Relaxed structures: Pm-3m LaPd3(110) on Fm-3m Cu(110)

3 cells of LaPd3(110) on 8 of Cu(110), with [1-11] along [001]; the film is strained by −1.5% and −1.5% in the plane and +1.8% along its normal. The learned potential PET-MAD placed the film on the substrate, for up to three pairs of terminations. DFT then relaxed up to 6 Å on each side of the interface, with the rest of the substrate held and the rest of the film rigid, and the same atoms of each slab alone.

The interface (80 Cu, 12 La and 36 Pd atoms), relaxed in r2SCAN+rVV10:
128
Lattice="0 7.1388 0 -10.0957 0 0 0 0 38.4" pbc="T T F"
Cu -8.83 1.783 7.568
Cu -6.306 1.783 7.568
Cu -3.782 1.783 7.568
Cu -1.258 1.783 7.568
Cu -8.83 5.352 7.568
Cu -6.306 5.352 7.568
Cu -3.782 5.352 7.568
Cu -1.258 5.352 7.568
Cu -10.092 3.568 8.703
Cu -7.568 3.568 8.703
Cu -5.044 3.568 8.703
Cu -2.52 3.568 8.703
Cu -10.092 7.137 8.703
Cu -7.568 7.137 8.703
Cu -5.044 7.137 8.703
Cu -2.52 7.137 8.703
Cu -8.829 1.785 10.001
Cu -6.305 1.785 10.001
Cu -3.781 1.785 10.001
Cu -1.257 1.785 10.001
Cu -8.829 5.354 10.001
Cu -6.305 5.354 10.001
Cu -3.781 5.354 10.001
Cu -1.257 5.354 10.001
Cu -10.094 0 11.236
Cu -7.57 0 11.236
Cu -5.046 0 11.236
Cu -2.523 0 11.236
Cu -10.094 3.569 11.236
Cu -7.57 3.569 11.236
Cu -5.046 3.569 11.236
Cu -2.523 3.569 11.236
Cu -8.834 1.785 12.474
Cu -6.31 1.785 12.474
Cu -3.786 1.785 12.474
Cu -1.262 1.785 12.474
Cu -8.834 5.354 12.474
Cu -6.31 5.354 12.474
Cu -3.786 5.354 12.474
Cu -1.262 5.354 12.474
Cu -7.572 0.005 13.694
Cu -5.028 0.007 13.733
Cu -7.577 3.57 13.704
Cu -5.026 3.565 13.737
Cu -2.507 3.577 13.776
Cu -0.015 3.579 13.755
Cu -2.518 7.131 13.78
Cu -0.014 7.131 13.76
Cu -6.286 5.352 14.927
Cu -8.855 1.789 14.964
Cu -6.29 1.793 14.98
Cu -3.749 1.798 15.031
Cu -8.84 5.358 15.001
Cu -1.255 1.779 15.083
Cu -3.768 5.343 15.066
Cu -1.265 5.363 15.089
Cu -7.567 0.004 16.138
Cu -5.006 0.025 16.238
Cu -7.551 3.574 16.168
Cu -5.017 3.556 16.285
Cu 0 3.603 16.303
Cu -0.008 7.11 16.342
Cu -2.485 3.585 16.371
Cu -2.505 7.132 16.365
Cu -6.273 5.371 17.315
Cu -8.776 1.795 17.382
Cu -6.254 1.791 17.482
Cu -3.721 1.826 17.529
Cu -8.843 5.338 17.532
Cu -1.146 1.809 17.628
Cu -3.801 5.309 17.603
Cu -1.324 5.347 17.76
Cu -7.476 7.089 18.521
Cu -7.414 3.602 18.592
Cu -4.932 0.108 18.74
Cu -2.398 0.206 18.898
Cu -10.036 3.629 18.857
Cu -10.042 7.072 18.91
Cu -2.435 3.344 19.008
Pd -4.995 2.751 19.583
Cu -5.919 5.171 19.614
Pd -8.619 1.824 19.843
Pd -3.466 5.416 20.09
Pd -8.427 5.353 20.216
Pd -1.068 1.747 20.673
Pd -6.549 0.256 20.791
La -0.781 5.133 21.541
Pd -3.107 3.304 21.61
La -3.861 0.626 21.722
La -7.191 2.95 21.841
Pd -9.095 0.328 21.962
Pd -5.46 5.201 22.062
Pd -9.873 2.833 23.205
Pd -1.431 0.466 23.31
Pd -8.209 5.205 23.274
Pd -6.452 0.482 23.485
Pd -3.066 5.348 23.462
Pd -4.883 2.821 23.574
La -2.235 2.876 24.784
Pd -0.561 5.206 24.767
La -9.028 0.472 24.858
Pd -3.918 0.505 24.861
Pd -7.408 2.891 24.859
La -5.665 5.264 24.941
Pd -6.492 0.484 26.37
Pd -1.436 0.496 26.373
Pd -9.857 2.864 26.37
Pd -4.802 2.876 26.373
Pd -3.127 5.243 26.37
Pd -8.167 5.256 26.373
La -3.966 0.49 27.832
La -7.332 2.87 27.832
La -0.601 5.249 27.832
Pd -9.011 0.487 27.944
Pd -2.281 2.867 27.944
Pd -5.646 5.247 27.944
Pd -6.513 0.453 29.436
Pd -1.413 0.526 29.442
Pd -9.878 2.832 29.436
Pd -4.778 2.905 29.442
Pd -3.147 5.212 29.436
Pd -8.143 5.285 29.442
Pd -3.965 0.489 30.674
Pd -7.33 2.869 30.674
Pd -0.6 5.248 30.674
La -9.007 0.494 30.91
La -2.276 2.874 30.91
La -5.642 5.253 30.91

The strained slab of Pm-3m LaPd3(110) alone (12 La and 36 Pd atoms), relaxed in r2SCAN+rVV10:
48
Lattice="0 7.1388 0 -10.0957 0 0 0 0 24" pbc="T T F"
Pd -6.523 0.414 6.847
Pd -1.362 0.555 6.847
Pd -9.889 2.794 6.846
Pd -4.727 2.935 6.847
Pd -3.158 5.174 6.847
Pd -8.092 5.314 6.847
La -3.943 0.485 7.983
La -7.308 2.865 7.982
La -0.578 5.244 7.983
Pd -8.99 0.485 8.168
Pd -2.26 2.865 8.168
Pd -5.625 5.244 8.168
Pd -6.451 0.499 9.643
Pd -1.435 0.471 9.643
Pd -9.816 2.878 9.643
Pd -4.801 2.85 9.643
Pd -8.166 5.23 9.643
Pd -3.086 5.258 9.643
La -8.992 0.484 11.085
Pd -3.943 0.485 11.093
Pd -7.309 2.864 11.093
La -2.261 2.864 11.085
La -5.626 5.243 11.085
Pd -0.578 5.244 11.093
Pd -6.472 0.478 12.596
Pd -1.416 0.491 12.599
Pd -9.837 2.858 12.596
Pd -4.781 2.87 12.599
Pd -8.147 5.25 12.599
Pd -3.107 5.237 12.596
La -3.946 0.484 14.057
La -7.311 2.864 14.057
La -0.581 5.243 14.057
Pd -8.991 0.481 14.17
Pd -2.261 2.861 14.17
Pd -5.626 5.241 14.17
Pd -6.492 0.447 15.662
Pd -1.393 0.52 15.668
Pd -9.857 2.826 15.662
Pd -4.758 2.899 15.668
Pd -3.127 5.206 15.662
Pd -8.123 5.279 15.668
Pd -3.945 0.483 16.9
Pd -7.31 2.863 16.9
Pd -0.58 5.242 16.9
La -8.987 0.488 17.136
La -2.256 2.868 17.136
La -5.621 5.247 17.136

The interface (80 Cu, 12 La and 36 Pd atoms), relaxed in r2SCAN+rVV10:
128
Lattice="0 7.1388 0 -10.0957 0 0 0 0 38.4" pbc="T T F"
Cu -8.83 1.783 7.34
Cu -6.306 1.783 7.34
Cu -3.782 1.783 7.34
Cu -1.258 1.783 7.34
Cu -8.83 5.352 7.34
Cu -6.306 5.352 7.34
Cu -3.782 5.352 7.34
Cu -1.258 5.352 7.34
Cu -10.092 3.568 8.475
Cu -7.568 3.568 8.475
Cu -5.044 3.568 8.475
Cu -2.52 3.568 8.475
Cu -10.092 7.137 8.475
Cu -7.568 7.137 8.475
Cu -5.044 7.137 8.475
Cu -2.52 7.137 8.475
Cu -8.829 1.785 9.772
Cu -6.305 1.785 9.772
Cu -3.781 1.785 9.772
Cu -1.257 1.785 9.772
Cu -8.829 5.354 9.772
Cu -6.305 5.354 9.772
Cu -3.781 5.354 9.772
Cu -1.257 5.354 9.772
Cu -10.094 0 11.007
Cu -7.57 0 11.007
Cu -5.046 0 11.007
Cu -2.523 0 11.007
Cu -10.094 3.569 11.007
Cu -7.57 3.569 11.007
Cu -5.046 3.569 11.007
Cu -2.523 3.569 11.007
Cu -8.834 1.785 12.245
Cu -6.31 1.785 12.245
Cu -3.786 1.785 12.245
Cu -1.262 1.785 12.245
Cu -8.834 5.354 12.245
Cu -6.31 5.354 12.245
Cu -3.786 5.354 12.245
Cu -1.262 5.354 12.245
Cu -7.576 -0.001 13.519
Cu -5.054 0.001 13.521
Cu -2.522 0 13.52
Cu -0.001 0 13.483
Cu -7.562 3.568 13.509
Cu -5.046 3.572 13.526
Cu -2.534 3.571 13.501
Cu -0.008 3.568 13.516
Cu -8.832 1.804 14.779
Cu -6.309 1.783 14.799
Cu -3.793 1.767 14.802
Cu -1.272 1.793 14.771
Cu -8.836 5.334 14.759
Cu -1.266 5.343 14.792
Cu -6.313 5.361 14.812
Cu -3.795 5.372 14.786
Cu -0.005 0.006 15.933
Cu -7.581 0.014 16.046
Cu -7.559 3.566 16.034
Cu -2.541 3.572 15.988
Cu -5.066 0.006 16.072
Cu -5.05 3.571 16.053
Cu -0.018 3.56 16.092
Cu -2.518 7.129 16.073
Cu -8.823 5.341 17.214
Cu -8.861 1.803 17.301
Cu -6.325 1.779 17.328
Cu -3.786 1.772 17.344
Cu -1.301 1.786 17.301
Cu -1.241 5.336 17.339
Cu -3.804 5.387 17.283
Cu -6.324 5.365 17.383
Cu -0.034 0.023 18.308
Cu -2.493 3.604 18.399
Cu -7.648 3.528 18.504
Cu -5.066 3.54 18.534
Cu -7.611 0.027 18.567
Cu -5.052 0.046 18.594
Cu -2.476 0.06 18.638
Cu -0.122 3.27 18.848
Pd -9.061 5.339 19.708
Pd -3.696 5.334 19.826
Pd -6.405 1.822 19.982
La -3.174 2.58 20.949
Pd -1.304 4.876 20.922
La -6.443 5.131 20.917
La -9.886 0.538 21.046
Pd -8.564 2.99 20.967
Pd -4.667 0.269 21.194
Pd -7.312 0.424 22.478
Pd -2.263 0.311 22.588
Pd -5.642 2.746 22.556
Pd -0.684 2.714 22.639
Pd -3.947 5.039 22.575
Pd -8.994 5.233 22.568
Pd -9.839 0.376 24.031
Pd -3.151 2.712 24.019
La -8.168 2.764 24.031
Pd -6.499 5.127 23.986
La -1.438 5.107 24.039
La -4.826 0.337 24.111
Pd -7.339 0.355 25.541
Pd -2.291 0.355 25.541
Pd -5.656 2.735 25.541
Pd -0.608 2.735 25.541
Pd -9.021 5.114 25.541
Pd -3.974 5.114 25.541
La -9.864 0.354 27.007
La -3.133 2.733 27.007
La -6.498 5.113 27.007
Pd -4.808 0.364 27.087
Pd -8.173 2.744 27.087
Pd -1.443 5.123 27.087
Pd -7.31 0.396 28.496
Pd -0.58 2.775 28.496
Pd -3.945 5.155 28.496
Pd -2.326 0.306 28.557
Pd -5.691 2.685 28.557
Pd -9.056 5.065 28.557
Pd -9.909 0.29 29.85
Pd -3.178 2.669 29.85
Pd -6.544 5.049 29.85
La -4.809 0.361 30.241
La -8.174 2.741 30.241
La -1.444 5.12 30.241
Pd -0.878 2.354 31.166
Pd -4.243 4.733 31.166
Pd -7.608 7.113 31.166

The strained slab of Pm-3m LaPd3(110) alone (12 La and 36 Pd atoms), relaxed in r2SCAN+rVV10:
48
Lattice="0 7.1388 0 -10.0957 0 0 0 0 25.6" pbc="T T F"
Pd -2.524 0.054 7.196
Pd -5.885 2.429 7.197
Pd -9.258 4.804 7.2
La -9.838 0.389 8.119
La -3.108 2.771 8.118
La -6.474 5.148 8.12
Pd -4.859 0.306 8.478
Pd -8.22 2.685 8.477
Pd -1.496 5.071 8.478
Pd -7.363 0.318 9.768
Pd -2.264 0.39 9.844
Pd -0.631 2.701 9.763
Pd -5.629 2.768 9.844
Pd -8.994 5.148 9.845
Pd -3.999 5.078 9.768
Pd -9.854 0.37 11.242
Pd -3.122 2.749 11.242
Pd -6.488 5.128 11.242
La -4.807 0.361 11.338
La -8.173 2.74 11.338
La -1.442 5.12 11.338
Pd -7.334 0.364 12.799
Pd -2.286 0.364 12.799
Pd -5.651 2.743 12.799
Pd -0.603 2.743 12.799
Pd -9.017 5.123 12.799
Pd -3.969 5.123 12.799
La -9.859 0.362 14.266
Pd -4.803 0.372 14.346
La -3.128 2.742 14.266
Pd -8.168 2.752 14.346
La -6.493 5.121 14.266
Pd -1.438 5.131 14.346
Pd -2.321 0.314 15.816
Pd -7.305 0.404 15.755
Pd -5.686 2.694 15.816
Pd -0.575 2.783 15.755
Pd -9.051 5.073 15.816
Pd -3.94 5.163 15.755
Pd -9.904 0.298 17.109
Pd -3.174 2.678 17.109
Pd -6.539 5.057 17.109
La -4.804 0.369 17.499
La -8.169 2.749 17.499
La -1.439 5.129 17.499
Pd -0.873 2.362 18.424
Pd -4.238 4.742 18.424
Pd -7.603 7.121 18.424

The interface (80 Cu, 12 La and 36 Pd atoms), relaxed in r2SCAN+rVV10:
128
Lattice="0 7.1388 0 -10.0957 0 0 0 0 38.4" pbc="T T F"
Cu -8.83 1.783 7.5
Cu -6.306 1.783 7.5
Cu -3.782 1.783 7.5
Cu -1.258 1.783 7.5
Cu -8.83 5.352 7.5
Cu -6.306 5.352 7.5
Cu -3.782 5.352 7.5
Cu -1.258 5.352 7.5
Cu -10.092 3.568 8.635
Cu -7.568 3.568 8.635
Cu -5.044 3.568 8.635
Cu -2.52 3.568 8.635
Cu -10.092 7.137 8.635
Cu -7.568 7.137 8.635
Cu -5.044 7.137 8.635
Cu -2.52 7.137 8.635
Cu -8.829 1.785 9.932
Cu -6.305 1.785 9.932
Cu -3.781 1.785 9.932
Cu -1.257 1.785 9.932
Cu -8.829 5.354 9.932
Cu -6.305 5.354 9.932
Cu -3.781 5.354 9.932
Cu -1.257 5.354 9.932
Cu -10.094 0 11.168
Cu -7.57 0 11.168
Cu -5.046 0 11.168
Cu -2.523 0 11.168
Cu -10.094 3.569 11.168
Cu -7.57 3.569 11.168
Cu -5.046 3.569 11.168
Cu -2.523 3.569 11.168
Cu -8.834 1.785 12.406
Cu -6.31 1.785 12.406
Cu -3.786 1.785 12.406
Cu -1.262 1.785 12.406
Cu -8.834 5.354 12.406
Cu -6.31 5.354 12.406
Cu -3.786 5.354 12.406
Cu -1.262 5.354 12.406
Cu -5.046 0.006 13.662
Cu -2.519 0.008 13.674
Cu -10.091 3.58 13.691
Cu -7.574 3.578 13.66
Cu -5.055 3.568 13.668
Cu -2.523 3.568 13.669
Cu -7.579 7.134 13.684
Cu -0.003 7.135 13.675
Cu -8.842 1.786 14.934
Cu -6.323 1.769 14.935
Cu -3.786 1.796 14.939
Cu -6.311 5.373 14.941
Cu -3.782 5.354 14.93
Cu -1.251 1.809 14.958
Cu -8.837 5.362 14.975
Cu -1.265 5.35 14.955
Cu -7.57 3.591 16.127
Cu -2.516 0.009 16.174
Cu -5.067 3.589 16.166
Cu -2.517 3.593 16.191
Cu -5.043 7.125 16.16
Cu -0.015 7.124 16.177
Cu -10.089 3.607 16.277
Cu -7.587 7.118 16.259
Cu -6.263 1.73 17.439
Cu -8.852 1.767 17.381
Cu -3.783 5.357 17.422
Cu -3.786 1.83 17.467
Cu -1.3 1.843 17.489
Cu -6.392 5.376 17.526
Cu -1.21 5.378 17.544
Cu -8.847 5.371 17.664
Cu -7.609 3.36 18.48
Cu -2.555 0.034 18.604
Cu -10.062 0.187 18.604
Cu -5.091 3.612 18.605
Cu -5.044 7.12 18.593
Cu -2.489 3.642 18.671
Cu -7.589 0.172 18.938
Cu -10.092 3.473 18.902
Pd -3.836 5.329 20.074
Pd -9.022 1.75 20.513
La -3.908 1.947 20.78
La -7.341 4.432 20.828
La -0.956 6.057 20.784
Pd -5.918 6.872 20.909
Pd -1.433 1.718 22.183
Pd -9.906 4.076 22.239
Pd -8.395 6.635 22.233
Pd -6.606 1.966 22.308
Pd -4.926 4.254 22.376
Pd -3.26 6.677 22.4
Pd -0.719 6.522 23.739
La -9.118 1.798 23.794
Pd -4.081 1.873 23.753
La -2.387 4.173 23.78
Pd -7.474 4.26 23.78
La -5.803 6.642 23.863
Pd -1.571 1.804 25.229
Pd -6.612 1.876 25.276
Pd -9.984 4.202 25.253
Pd -4.924 4.217 25.266
Pd -8.32 6.585 25.277
Pd -3.237 6.591 25.266
Pd -9.139 1.834 26.762
La -4.093 1.835 26.814
La -7.458 4.214 26.814
Pd -2.409 4.214 26.762
Pd -5.774 6.593 26.762
La -0.727 6.594 26.814
Pd -6.636 1.804 28.214
Pd -1.543 1.87 28.214
Pd -10.002 4.184 28.214
Pd -4.908 4.25 28.214
Pd -8.273 6.629 28.214
Pd -3.271 6.563 28.214
Pd -4.086 1.839 29.714
Pd -7.452 4.218 29.714
Pd -0.721 6.598 29.714
La -9.137 1.836 29.92
La -2.406 4.215 29.92
La -5.771 6.595 29.92
Pd -1.613 1.764 31.015
Pd -6.556 1.914 31.012
Pd -4.978 4.144 31.015
Pd -9.922 4.293 31.012
Pd -8.344 6.524 31.015
Pd -3.191 6.673 31.012

The strained slab of Pm-3m LaPd3(110) alone (12 La and 36 Pd atoms), relaxed in r2SCAN+rVV10:
48
Lattice="0 7.1388 0 -10.0957 0 0 0 0 24" pbc="T T F"
La -4.09 1.864 6.898
La -7.455 4.244 6.898
La -0.724 6.623 6.898
Pd -9.139 1.862 7.076
Pd -2.409 4.242 7.076
Pd -5.774 6.621 7.076
Pd -1.58 1.843 8.323
Pd -6.602 1.883 8.322
Pd -4.945 4.223 8.323
Pd -9.967 4.263 8.322
Pd -8.31 6.602 8.323
Pd -3.236 6.642 8.322
Pd -4.091 1.862 9.831
Pd -7.457 4.242 9.831
Pd -0.726 6.622 9.831
La -9.139 1.862 9.948
La -2.408 4.242 9.948
La -5.773 6.622 9.948
Pd -6.606 1.873 11.38
Pd -1.577 1.851 11.38
Pd -4.942 4.231 11.38
Pd -9.971 4.253 11.38
Pd -8.307 6.61 11.38
Pd -3.241 6.632 11.38
Pd -9.139 1.861 12.879
La -4.092 1.862 12.931
La -7.457 4.241 12.931
Pd -2.409 4.241 12.879
Pd -5.774 6.62 12.879
La -0.727 6.621 12.931
Pd -6.636 1.831 14.331
Pd -1.542 1.897 14.33
Pd -10.001 4.21 14.331
Pd -4.908 4.277 14.33
Pd -3.271 6.59 14.331
Pd -8.273 6.656 14.33
Pd -4.086 1.866 15.831
Pd -7.451 4.245 15.831
Pd -0.721 6.625 15.831
La -9.136 1.863 16.036
La -2.406 4.242 16.036
La -5.771 6.622 16.036
Pd -1.613 1.791 17.131
Pd -6.556 1.941 17.128
Pd -4.978 4.171 17.131
Pd -9.921 4.321 17.128
Pd -8.343 6.55 17.131
Pd -3.191 6.7 17.128
